Relaxed structures: P63/mmc NiSb(0001) on Pm-3n V3Ge(100)

5 cells of NiSb(0001) on 3 of V3Ge(100), with [1-100] along [011]; the film is strained by +2.5% and −1.4% in the plane and −0.4% along its normal. The learned potential PET-MAD placed the film on the substrate, for up to three pairs of terminations. DFT then relaxed up to 6 Å on each side of the interface, with the rest of the substrate held and the rest of the film rigid, and the same atoms of each slab alone.

The interface (15 Ge, 25 Ni, 25 Sb and 45 V atoms), relaxed in r2SCAN+rVV10:
110
Lattice="4.7298 4.7298 0 -9.4596 4.7298 0 0 0 35.84" pbc="T T F"
Ge -2.37 2.366 6.55
Ge 2.359 2.366 6.55
Ge -2.37 7.096 6.55
V -8.427 4.729 6.618
V -5.766 4.729 6.617
V -3.697 4.729 6.618
V -1.036 4.729 6.617
V 1.033 4.729 6.618
V 3.694 4.729 6.617
V -4.733 2.366 7.587
V -0.003 2.366 7.587
V -4.733 7.096 7.587
V -7.097 3.553 8.881
V -2.367 3.553 8.881
V 2.363 3.553 8.881
Ge -4.732 4.73 8.95
Ge -0.003 4.73 8.95
Ge 4.727 4.73 8.95
V -7.099 5.908 8.882
V -2.369 5.908 8.882
V 2.361 5.908 8.882
V -4.729 2.365 10.036
V 0 2.365 10.036
V -4.729 7.095 10.036
Ge -2.365 2.365 11.233
Ge 2.365 2.365 11.233
V -8.277 4.73 11.233
V -5.912 4.73 11.233
V -3.547 4.73 11.233
V -1.182 4.73 11.233
V 1.182 4.73 11.233
V 3.547 4.73 11.233
Ge -2.365 7.095 11.233
V -0.004 2.366 12.415
V -4.734 7.104 12.41
V 0.001 7.083 12.406
V -2.356 1.201 13.607
V -2.353 3.545 13.604
V 2.361 3.544 13.593
V -7.089 3.555 13.551
Ge -9.457 4.731 13.605
Ge -4.693 4.732 13.55
Ge 0.008 4.725 13.585
V -7.093 5.915 13.577
V -2.341 5.911 13.572
V -4.731 2.376 14.875
V 0.026 2.356 14.88
V -4.71 7.092 14.856
V -5.913 4.705 15.775
Ge -2.338 7.072 15.845
Ge -2.331 2.399 15.921
V 1.148 4.808 15.928
Ge -7.059 7.06 15.925
V -8.3 4.742 16.004
V -3.61 4.731 16.001
V -1.122 4.705 15.961
V 3.56 4.734 15.961
V 0.107 2.313 17.224
V -4.811 2.534 17.231
V -4.541 6.923 17.191
Ni 2.193 3.698 17.859
Ni -2.159 5.904 17.95
Ni -2.625 1.568 18.079
Ni -5.516 4.859 18.091
Ni -4.841 9.027 18.135
Sb 0.074 4.858 18.662
Sb -2.578 8.125 19.023
Sb -3.4 4.073 19.138
Sb -6.155 6.965 19.456
Sb -0.64 1.394 19.625
Ni 1.033 3.077 20.423
Ni -1.809 5.708 20.466
Ni -2.818 2.06 20.613
Ni -5.644 4.764 20.602
Ni -4.591 8.592 20.653
Sb -5.004 2.6 21.784
Sb 2.583 4.547 21.836
Sb -3.977 6.387 21.803
Sb -1.157 3.625 21.853
Sb -7.774 5.506 21.875
Ni -2.772 1.983 23.107
Ni 1.012 2.929 23.107
Ni -5.61 4.821 23.107
Ni -1.826 5.767 23.107
Ni -4.664 8.605 23.107
Sb -0.581 1.336 24.377
Sb -3.419 4.174 24.377
Sb 0.365 5.12 24.377
Sb -6.256 7.012 24.377
Sb -2.473 7.958 24.377
Ni -2.768 1.986 25.613
Ni 1.016 2.932 25.613
Ni -5.606 4.824 25.613
Ni -1.822 5.77 25.613
Ni -4.66 8.608 25.613
Sb -4.959 2.634 26.961
Sb -1.175 3.58 26.961
Sb 2.609 4.526 26.961
Sb -7.797 5.472 26.961
Sb -4.013 6.418 26.961
Ni -2.778 1.976 28.143
Ni 1.006 2.922 28.143
Ni -5.616 4.814 28.143
Ni -1.832 5.76 28.143
Ni -4.67 8.598 28.143
Sb -0.592 1.324 29.348
Sb -3.429 4.162 29.348
Sb 0.354 5.107 29.348
Sb -6.267 6.999 29.348
Sb -2.483 7.945 29.348

The strained slab of P63/mmc NiSb(0001) alone (25 Ni and 25 Sb atoms), relaxed in r2SCAN+rVV10:
50
Lattice="4.7298 4.7298 0 -9.4596 4.7298 0 0 0 25.6" pbc="T T F"
Ni -2.643 2.065 7.24
Ni -5.57 4.806 7.191
Ni -1.822 5.795 7.192
Ni -4.562 8.736 7.24
Sb -0.281 1.638 7.759
Sb 0.365 5.197 8.095
Sb -6.153 6.994 8.097
Sb -3.399 4.199 8.17
Sb -2.435 7.959 8.174
Ni 2.759 4.653 8.414
Ni 1.06 2.944 9.487
Ni -2.828 2.031 9.663
Ni -5.563 4.84 9.652
Ni -1.767 5.775 9.652
Ni -4.593 8.507 9.665
Sb -4.937 2.65 10.84
Sb -1.106 3.566 10.765
Sb -7.775 5.505 10.76
Sb -3.958 6.405 10.843
Sb 2.659 4.542 10.871
Ni -2.72 1.994 12.127
Ni 1.064 2.94 12.127
Ni -5.558 4.832 12.127
Ni -1.774 5.778 12.127
Ni -4.612 8.616 12.127
Sb -0.528 1.347 13.396
Sb -3.366 4.185 13.396
Sb 0.417 5.131 13.396
Sb -6.204 7.023 13.396
Sb -2.42 7.969 13.396
Ni -2.716 1.997 14.632
Ni 1.068 2.943 14.632
Ni -5.554 4.835 14.632
Ni -1.77 5.78 14.632
Ni -4.608 8.618 14.632
Sb -4.907 2.645 15.981
Sb -1.123 3.591 15.981
Sb 2.661 4.537 15.981
Sb -7.745 5.483 15.981
Sb -3.961 6.429 15.981
Ni -2.726 1.987 17.163
Ni 1.058 2.933 17.163
Ni -5.564 4.825 17.163
Ni -1.78 5.771 17.163
Ni -4.618 8.608 17.163
Sb -0.539 1.334 18.368
Sb -3.377 4.172 18.368
Sb 0.407 5.118 18.368
Sb -6.215 7.01 18.368
Sb -2.431 7.956 18.368

The interface (15 Ge, 25 Ni, 25 Sb and 45 V atoms), relaxed in r2SCAN+rVV10:
110
Lattice="4.7298 4.7298 0 -9.4596 4.7298 0 0 0 38.4" pbc="T T F"
V -0.006 2.364 7.543
V -4.736 7.093 7.543
V -0.006 7.093 7.543
Ge -4.733 4.729 8.485
Ge -0.003 4.729 8.485
Ge 4.727 4.729 8.485
V -2.367 1.23 8.702
V -2.367 3.496 8.69
V 2.363 3.496 8.69
V -7.097 5.96 8.702
V -2.367 5.96 8.702
V -2.367 8.226 8.69
V -4.728 2.366 9.667
V 0.002 2.365 9.667
V -4.728 7.095 9.667
V -8.271 4.731 10.946
V -5.914 4.732 10.946
V -3.541 4.731 10.946
V -1.185 4.732 10.946
V 1.189 4.731 10.946
V 3.545 4.732 10.946
Ge -2.363 2.367 11.021
Ge 2.367 2.367 11.021
Ge -2.363 7.097 11.021
V -4.727 2.365 12.145
V 0.003 2.365 12.145
V -4.727 7.095 12.145
V -7.095 3.55 13.323
V -2.375 3.553 13.322
V 2.361 3.551 13.313
Ge -4.73 4.728 13.323
Ge -0.004 4.737 13.295
Ge 4.727 4.726 13.302
V -7.089 5.906 13.317
V -2.367 5.911 13.328
V 2.364 5.911 13.313
V -0.004 2.368 14.479
V -4.74 7.091 14.507
V 0.002 7.092 14.52
V -8.281 4.734 15.648
V -1.19 4.735 15.641
V 1.184 4.737 15.637
Ge -2.368 7.098 15.649
Ge -2.372 2.378 15.653
Ge 2.36 2.377 15.658
V -5.913 4.741 15.698
V -3.558 4.723 15.714
V 3.555 4.737 15.676
V -0.003 2.353 16.864
V -4.765 7.103 16.938
V -4.706 2.374 17.004
V -2.31 1.17 17.91
Ge -0.012 4.688 17.875
V -2.333 5.935 17.944
V -2.37 3.463 18.049
V 2.298 3.538 18.007
Ge -9.434 4.753 17.962
Ge -4.741 4.763 18.032
V -7.095 5.931 17.969
V -2.462 8.248 17.957
Ni -0.046 2.203 19.308
Ni -5.325 7.665 19.459
Ni 0.827 5.927 19.665
Ni -6.196 4.36 19.884
Ni -3.162 4.932 19.887
Sb 3.126 5.24 20.619
Sb -7.303 6.452 20.648
Sb -0.827 4.264 20.708
Sb -3.224 7.278 20.717
Sb -4.374 3.201 21.073
Ni -0.017 2.084 22.021
Ni -5.639 7.873 22.028
Ni -6.574 3.994 22.24
Ni -2.782 4.967 22.244
Ni 0.965 5.77 22.162
Sb -2.137 2.719 23.389
Sb 1.632 3.661 23.37
Sb -8.778 4.664 23.368
Sb -4.99 5.651 23.354
Sb -1.2 6.521 23.462
Ni 0.041 2.089 24.668
Ni -6.58 3.981 24.668
Ni -2.796 4.926 24.668
Ni 0.987 5.872 24.668
Ni -5.634 7.764 24.668
Sb -4.389 3.334 25.938
Sb -0.605 4.28 25.938
Sb 3.179 5.226 25.938
Sb -7.227 6.172 25.938
Sb -3.443 7.118 25.938
Ni 0.045 2.091 27.174
Ni -6.577 3.983 27.174
Ni -2.793 4.929 27.174
Ni 0.991 5.875 27.174
Ni -5.63 7.767 27.174
Sb -2.146 2.74 28.522
Sb 1.638 3.685 28.522
Sb -8.767 4.631 28.522
Sb -4.984 5.577 28.522
Sb -1.2 6.523 28.522
Ni 0.035 2.082 29.704
Ni -6.587 3.974 29.704
Ni -2.803 4.92 29.704
Ni 0.981 5.865 29.704
Ni -5.641 7.757 29.704
Sb -4.4 3.321 30.909
Sb -0.616 4.267 30.909
Sb 3.168 5.213 30.909
Sb -7.238 6.159 30.909
Sb -3.454 7.105 30.909

The interface (15 Ge, 25 Ni, 25 Sb and 45 V atoms), relaxed in r2SCAN+rVV10:
110
Lattice="4.7298 4.7298 0 -9.4596 4.7298 0 0 0 38.4" pbc="T T F"
Ge -2.37 2.366 7.604
Ge 2.359 2.366 7.604
Ge -2.37 7.096 7.604
V -8.427 4.729 7.672
V -5.766 4.729 7.671
V -3.697 4.729 7.672
V -1.036 4.729 7.671
V 1.033 4.729 7.672
V 3.694 4.729 7.671
V -4.733 2.366 8.641
V -0.003 2.366 8.641
V -4.733 7.096 8.641
V -7.097 3.553 9.935
V -2.367 3.553 9.935
V 2.363 3.553 9.935
V -7.099 5.908 9.935
V -2.369 5.908 9.935
V 2.361 5.908 9.935
Ge -4.732 4.73 10.004
Ge -0.003 4.73 10.004
Ge 4.727 4.73 10.004
V -4.729 2.365 11.09
V 0 2.365 11.09
V -4.729 7.095 11.09
Ge -2.365 2.365 12.287
Ge 2.365 2.365 12.287
V -8.277 4.73 12.287
V -5.912 4.73 12.287
V -3.547 4.73 12.287
V -1.182 4.73 12.287
V 1.182 4.73 12.287
V 3.547 4.73 12.287
Ge -2.365 7.095 12.287
V -4.728 2.377 13.46
V 0.01 2.366 13.464
V -4.726 7.09 13.492
V -2.353 1.196 14.622
V 2.365 3.536 14.649
V -2.366 3.589 14.582
Ge 0.015 4.728 14.617
Ge 4.712 4.72 14.625
V -7.105 5.906 14.647
Ge -4.74 4.757 14.664
V -2.371 5.937 14.655
V -2.386 8.26 14.676
V 0.004 2.324 15.901
V -4.704 2.399 15.866
V -4.764 7.107 16
Ge -2.332 2.466 16.84
V -8.357 4.681 16.943
V -1.093 4.792 16.94
V 1.251 4.792 16.922
Ge 2.307 2.349 16.964
V -3.564 4.732 17.001
Ge -2.351 7.072 17.023
V -5.884 4.692 17.053
V 3.631 4.764 17.082
V 0.22 6.886 18.175
V -0.162 2.822 18.256
V -5.027 6.732 18.459
Sb -2.066 1.284 19.494
Sb -4.649 4.369 19.599
Sb -1.128 5.121 19.643
Sb -3.644 8.572 19.6
Sb 1.973 2.504 19.776
Ni -4.146 2.115 20.811
Ni -3.204 6.061 20.838
Ni -0.351 3.063 20.886
Ni 3.529 4.068 20.926
Ni -6.734 5.103 20.949
Sb -1.54 7.584 22.149
Sb 0.376 0.948 22.173
Sb -2.522 3.759 22.166
Sb 1.286 4.714 22.158
Sb -5.259 6.674 22.261
Ni -4.099 2.179 23.418
Ni -0.303 3.143 23.435
Ni -3.09 5.954 23.424
Ni 3.478 4.095 23.468
Ni -6.921 5.031 23.457
Sb -1.89 1.531 24.717
Sb 1.894 2.477 24.717
Sb -4.728 4.369 24.717
Sb -0.944 5.314 24.717
Sb -3.782 8.152 24.717
Ni -4.081 2.177 25.987
Ni -0.297 3.123 25.987
Ni 3.487 4.069 25.987
Ni -6.919 5.015 25.987
Ni -3.135 5.96 25.987
Sb 0.354 0.938 27.261
Sb -2.484 3.776 27.261
Sb 1.3 4.722 27.261
Sb -5.322 6.614 27.261
Sb -1.538 7.559 27.261
Ni -4.084 2.175 28.471
Ni -0.3 3.121 28.471
Ni 3.484 4.067 28.471
Ni -6.922 5.013 28.471
Ni -3.138 5.959 28.471
Sb -1.889 1.535 29.936
Sb 1.895 2.481 29.936
Sb -4.726 4.372 29.936
Sb -0.943 5.319 29.936
Sb -3.78 8.156 29.936
Ni -4.067 2.193 30.869
Ni -0.284 3.139 30.869
Ni 3.5 4.085 30.869
Ni -6.905 5.031 30.869
Ni -3.121 5.977 30.869

The strained slab of P63/mmc NiSb(0001) alone (25 Ni and 25 Sb atoms), relaxed in r2SCAN+rVV10:
50
Lattice="4.7298 4.7298 0 -9.4596 4.7298 0 0 0 25.6" pbc="T T F"
Sb -1.861 1.585 7.163
Sb 1.923 2.531 7.163
Sb -4.699 4.423 7.163
Sb -0.915 5.369 7.163
Sb -3.753 8.207 7.163
Ni -4.065 2.233 8.433
Ni -0.281 3.179 8.433
Ni 3.503 4.125 8.433
Ni -6.903 5.071 8.433
Ni -3.119 6.017 8.433
Sb 0.374 0.999 9.564
Sb -2.464 3.837 9.564
Sb 1.32 4.783 9.564
Sb -5.302 6.675 9.564
Sb -1.518 7.621 9.564
Ni -4.047 2.229 10.986
Ni -0.263 3.175 10.986
Ni 3.521 4.121 10.986
Ni -6.885 5.067 10.986
Ni -3.101 6.013 10.986
Sb -1.867 1.571 12.209
Sb 1.917 2.517 12.209
Sb -4.705 4.409 12.209
Sb -0.921 5.354 12.209
Sb -3.759 8.192 12.209
Ni -4.058 2.217 13.479
Ni -0.275 3.163 13.479
Ni 3.509 4.109 13.479
Ni -6.896 5.055 13.479
Ni -3.112 6.001 13.479
Sb 0.377 0.978 14.753
Sb -2.461 3.816 14.753
Sb 1.322 4.762 14.753
Sb -5.299 6.654 14.753
Sb -1.515 7.6 14.753
Ni -4.061 2.215 15.963
Ni -0.277 3.161 15.963
Ni 3.507 4.107 15.963
Ni -6.899 5.053 15.963
Ni -3.115 5.999 15.963
Sb -1.866 1.575 17.428
Sb 1.918 2.521 17.428
Sb -4.704 4.413 17.428
Sb -0.92 5.359 17.428
Sb -3.758 8.197 17.428
Ni -4.045 2.234 18.361
Ni -0.261 3.18 18.361
Ni 3.523 4.125 18.361
Ni -6.883 5.072 18.361
Ni -3.099 6.018 18.361
